Relaxed surfaces of FeTi2O5 (Cmcm)

Miller indices refer to the conventional cell with roughly a = 3.8 Å, b = 9.7 Å, c = 10.1 Å. A slab's termination, or an adsorbate's site, needn't be the most stable one. Unless it was free, the lattice is the bulk crystal's, which may come from another functional.

A (110) slab (8 Fe, 40 O and 16 Ti atoms), relaxed in r2SCAN+U:
64
Lattice="5.2551 0 0 0 10.1263 0 0 0 27.3732" pbc="T T F"
O 2.656 0.528 7.458
O 2.662 4.548 7.453
O 1.764 7.599 7.637
Fe 1.669 2.532 7.916
O 0.298 1.097 8.061
O 0.303 3.972 8.059
Ti 1.291 5.785 8.104
Ti 1.288 9.409 8.104
O 4.773 6.197 8.612
O 4.768 8.997 8.605
Ti 3.95 0.64 8.798
Ti 3.951 4.43 8.793
Fe 3.44 7.598 9.096
O 3.294 2.537 9.155
O 2.266 5.78 9.626
O 2.261 9.411 9.629
O 4.176 0.561 10.815
O 4.175 4.508 10.817
Fe 3.083 2.533 11.239
O 3.276 7.596 11.249
Ti 2.584 5.756 11.566
Ti 2.579 9.436 11.566
O 1.735 3.938 11.746
O 1.735 1.129 11.75
O 0.922 6.209 12.161
O 0.921 8.985 12.163
Ti 0.077 0.668 12.353
Ti 0.08 4.407 12.351
O 4.685 2.532 12.634
Fe 4.833 7.598 12.642
O 3.714 5.674 13.078
O 3.713 9.52 13.08
O 0.316 0.54 14.316
O 0.313 4.526 14.311
Fe 4.411 2.531 14.688
O 4.623 7.595 14.753
Ti 3.974 5.745 15.043
Ti 3.977 9.443 15.042
O 3.109 1.126 15.205
O 3.108 3.937 15.206
O 2.312 6.192 15.702
O 2.315 8.995 15.709
Ti 1.471 0.653 15.825
Ti 1.465 4.406 15.822
O 0.723 2.535 15.993
Fe 0.945 7.593 16.187
O 5.105 5.64 16.58
O 5.105 9.548 16.585
O 1.661 0.873 17.769
O 1.655 4.207 17.774
Fe 0.184 2.531 17.913
O 0.652 7.589 18.266
Ti 5.23 5.698 18.621
Ti 5.227 9.485 18.617
O 4.385 1.112 18.692
O 4.38 3.951 18.681
Ti 2.631 0.789 19.308
Ti 2.631 4.276 19.31
O 3.635 6.134 19.388
O 3.633 9.048 19.378
Fe 2.288 7.595 19.476
O 1.265 5.541 19.926
O 1.268 9.645 19.917
O 2.386 2.531 19.962

A (110) slab with CO added as an adsorbate (1 C, 8 Fe, 41 O and 16 Ti atoms), relaxed in r2SCAN+U with the first 18 atoms held:
66
Lattice="5.2551 0 0 0 10.1263 0 0 0 27.3732" pbc="T T F"
O 2.627 0.517 6.201
O 2.626 4.55 6.202
O 1.728 7.596 6.375
Fe 1.636 2.535 6.663
O 0.272 1.095 6.804
O 0.269 3.973 6.798
Ti 1.258 5.79 6.85
Ti 1.258 9.405 6.849
O 4.737 8.995 7.349
O 4.738 6.198 7.356
Ti 3.92 0.637 7.537
Ti 3.921 4.431 7.536
Fe 3.409 7.598 7.849
O 3.263 2.533 7.893
O 2.229 5.794 8.376
O 2.228 9.401 8.375
O 4.146 0.558 9.552
O 4.144 4.508 9.553
Fe 3.049 2.531 9.975
O 3.249 7.598 10.008
Ti 2.549 5.755 10.313
Ti 2.55 9.438 10.314
O 1.701 1.129 10.48
O 1.7 3.937 10.472
O 0.898 6.202 10.929
O 0.898 8.989 10.928
Ti 0.043 0.676 11.096
Ti 0.041 4.388 11.085
O 4.638 2.532 11.372
Fe 4.81 7.597 11.395
O 3.696 5.656 11.816
O 3.695 9.539 11.822
O 0.277 4.46 13.048
O 0.284 0.603 13.06
Fe 4.425 2.524 13.48
O 4.586 7.593 13.496
Ti 3.93 5.736 13.776
Ti 3.929 9.457 13.781
O 3.077 3.92 13.941
O 3.083 1.138 13.976
O 2.27 6.188 14.384
O 2.273 8.997 14.392
Ti 1.425 4.369 14.547
Ti 1.427 0.688 14.585
O 0.73 2.532 14.879
Fe 0.924 7.592 14.88
O 5.079 5.618 15.311
O 5.084 9.563 15.315
O 1.719 0.703 16.526
O 1.74 4.358 16.486
Fe 0.563 2.523 17.025
O 0.712 7.587 16.963
Ti 0.058 5.694 17.322
Ti 0.07 9.48 17.318
O 4.482 1.128 17.539
O 4.494 3.925 17.513
Ti 2.716 4.346 18.005
O 3.698 9.013 18.026
Ti 2.734 0.712 18.073
O 3.714 6.151 18.072
Fe 2.338 7.583 18.196
O 2.226 2.552 18.478
O 1.352 5.586 18.665
O 1.326 9.573 18.685
C 3.542 0.613 20.343
O 3.956 0.535 21.384

A (110) slab with H2O added as an adsorbate (8 Fe, 2 H, 41 O and 16 Ti atoms), relaxed in r2SCAN+U with the first 18 atoms held:
67
Lattice="5.2551 0 0 0 10.1263 0 0 0 27.3732" pbc="T T F"
O 2.627 0.517 6.201
O 2.626 4.55 6.202
O 1.728 7.596 6.375
Fe 1.636 2.535 6.663
O 0.272 1.095 6.804
O 0.269 3.973 6.798
Ti 1.258 5.79 6.85
Ti 1.258 9.405 6.849
O 4.737 8.995 7.349
O 4.738 6.198 7.356
Ti 3.92 0.637 7.537
Ti 3.921 4.431 7.536
Fe 3.409 7.598 7.849
O 3.263 2.533 7.893
O 2.229 5.794 8.376
O 2.228 9.401 8.375
O 4.146 0.558 9.552
O 4.144 4.508 9.553
Fe 3.048 2.536 9.975
O 3.249 7.593 10.009
Ti 2.549 5.751 10.314
Ti 2.548 9.435 10.313
O 1.701 1.129 10.471
O 1.698 3.936 10.478
O 0.898 6.202 10.932
O 0.897 8.99 10.928
Ti 0.042 0.679 11.083
Ti 0.042 4.389 11.1
O 4.636 2.534 11.371
Fe 4.809 7.594 11.396
O 3.694 5.647 11.824
O 3.697 9.534 11.813
O 0.274 0.613 13.043
O 0.286 4.459 13.066
Fe 4.424 2.543 13.481
O 4.581 7.596 13.496
Ti 3.926 5.73 13.783
Ti 3.925 9.459 13.772
O 3.074 1.147 13.937
O 3.08 3.926 13.986
O 2.274 6.193 14.404
O 2.262 9.005 14.367
Ti 1.422 0.698 14.542
Ti 1.423 4.375 14.602
O 0.729 2.536 14.886
Fe 0.921 7.6 14.867
O 5.086 5.618 15.314
O 5.069 9.58 15.302
O 1.737 0.695 16.476
O 1.717 4.36 16.557
O 0.695 7.612 16.938
Fe 0.568 2.535 17.033
Ti 0.065 5.723 17.314
Ti 0.053 9.493 17.314
O 4.492 1.135 17.508
O 4.488 3.934 17.554
Ti 2.713 0.708 17.993
O 3.693 6.173 18.024
Ti 2.768 4.362 18.087
O 3.708 9.03 18.064
Fe 2.323 7.607 18.194
O 2.226 2.484 18.485
O 1.315 5.693 18.677
O 1.343 9.595 18.663
O 2.916 4.375 20.281
H 2.192 5.01 20.412
H 2.549 3.506 20.495

A (110) slab with H2O added as an adsorbate (8 Fe, 2 H, 41 O and 16 Ti atoms), relaxed in r2SCAN+U with the first 18 atoms held:
67
Lattice="5.2551 0 0 0 10.1263 0 0 0 27.3732" pbc="T T F"
O 2.627 0.517 6.201
O 2.626 4.55 6.202
O 1.728 7.596 6.375
Fe 1.636 2.535 6.663
O 0.272 1.095 6.804
O 0.269 3.973 6.798
Ti 1.258 5.79 6.85
Ti 1.258 9.405 6.849
O 4.737 8.995 7.349
O 4.738 6.198 7.356
Ti 3.92 0.637 7.537
Ti 3.921 4.431 7.536
Fe 3.409 7.598 7.849
O 3.263 2.533 7.893
O 2.229 5.794 8.376
O 2.228 9.401 8.375
O 4.146 0.558 9.552
O 4.144 4.508 9.553
Fe 3.048 2.544 9.974
O 3.246 7.592 10.015
Ti 2.538 5.746 10.305
Ti 2.549 9.44 10.31
O 1.701 1.133 10.463
O 1.694 3.936 10.489
O 0.892 6.201 10.933
O 0.902 8.996 10.933
Ti 0.044 0.688 11.082
Ti 0.04 4.384 11.127
O 4.628 2.536 11.375
Fe 4.814 7.601 11.388
O 3.682 5.629 11.819
O 3.705 9.548 11.804
O 0.276 0.634 13.043
O 0.272 4.45 13.095
Fe 4.433 2.569 13.503
O 4.565 7.596 13.475
Ti 3.881 5.73 13.744
Ti 3.929 9.464 13.754
O 3.083 1.161 13.932
O 3.078 3.934 14.068
O 2.26 9.013 14.327
O 2.231 6.207 14.353
Ti 1.436 0.711 14.533
Ti 1.422 4.393 14.693
Fe 0.913 7.632 14.844
O 0.751 2.54 14.923
O 5.03 5.654 15.298
O 5.07 9.564 15.288
O 1.761 0.629 16.452
O 1.624 4.487 16.631
O 0.701 7.587 16.927
Fe 0.575 2.587 17.042
Ti 5.208 5.752 17.195
Ti 0.086 9.505 17.287
O 4.524 1.143 17.472
O 4.474 3.955 17.586
O 3.59 6.213 17.869
Ti 2.752 0.7 17.957
O 3.772 9.047 18.082
Fe 2.321 7.693 18.199
Ti 2.809 4.336 18.275
O 2.224 2.458 18.389
O 1.389 9.563 18.64
O 1.198 5.772 18.792
H 0.874 5.649 19.691
O 3.093 4.428 20.107
H 3.186 3.604 20.59

A (110) slab (8 Fe, 40 O and 16 Ti atoms), relaxed in r2SCAN+U with the first 18 atoms held:
64
Lattice="5.2551 0 0 0 10.1263 0 0 0 27.3732" pbc="T T F"
O 2.627 0.517 6.201
O 2.626 4.55 6.202
O 1.728 7.596 6.375
Fe 1.636 2.535 6.663
O 0.272 1.095 6.804
O 0.269 3.973 6.798
Ti 1.258 5.79 6.85
Ti 1.258 9.405 6.849
O 4.737 8.995 7.349
O 4.738 6.198 7.356
Ti 3.92 0.637 7.537
Ti 3.921 4.431 7.536
Fe 3.409 7.598 7.849
O 3.263 2.533 7.893
O 2.229 5.794 8.376
O 2.228 9.401 8.375
O 4.146 0.558 9.552
O 4.144 4.508 9.553
Fe 3.049 2.533 9.976
O 3.249 7.597 10.006
Ti 2.549 5.756 10.315
Ti 2.55 9.436 10.314
O 1.701 1.129 10.477
O 1.7 3.938 10.475
O 0.898 6.204 10.927
O 0.897 8.989 10.925
Ti 0.043 0.675 11.088
Ti 0.042 4.391 11.088
O 4.64 2.533 11.371
Fe 4.809 7.596 11.397
O 3.696 5.661 11.819
O 3.695 9.532 11.82
O 0.281 0.597 13.051
O 0.28 4.468 13.052
Fe 4.422 2.53 13.474
O 4.591 7.596 13.501
Ti 3.934 5.736 13.784
Ti 3.933 9.452 13.783
O 3.079 1.139 13.946
O 3.078 3.923 13.944
O 2.277 6.189 14.397
O 2.275 8.999 14.395
Ti 1.426 0.692 14.557
Ti 1.426 4.371 14.556
O 0.726 2.532 14.866
Fe 0.927 7.594 14.896
O 5.087 5.62 15.318
O 5.085 9.571 15.32
O 1.749 0.73 16.496
O 1.747 4.334 16.496
Fe 0.567 2.532 17.023
O 0.713 7.594 16.978
Ti 0.054 5.698 17.336
Ti 0.055 9.492 17.334
O 4.494 1.135 17.522
O 4.491 3.931 17.515
Ti 2.718 0.725 18.022
Ti 2.717 4.339 18.022
O 3.705 6.156 18.073
O 3.706 9.034 18.069
Fe 2.34 7.597 18.206
O 2.246 2.532 18.498
O 1.347 5.576 18.67
O 1.35 9.61 18.669
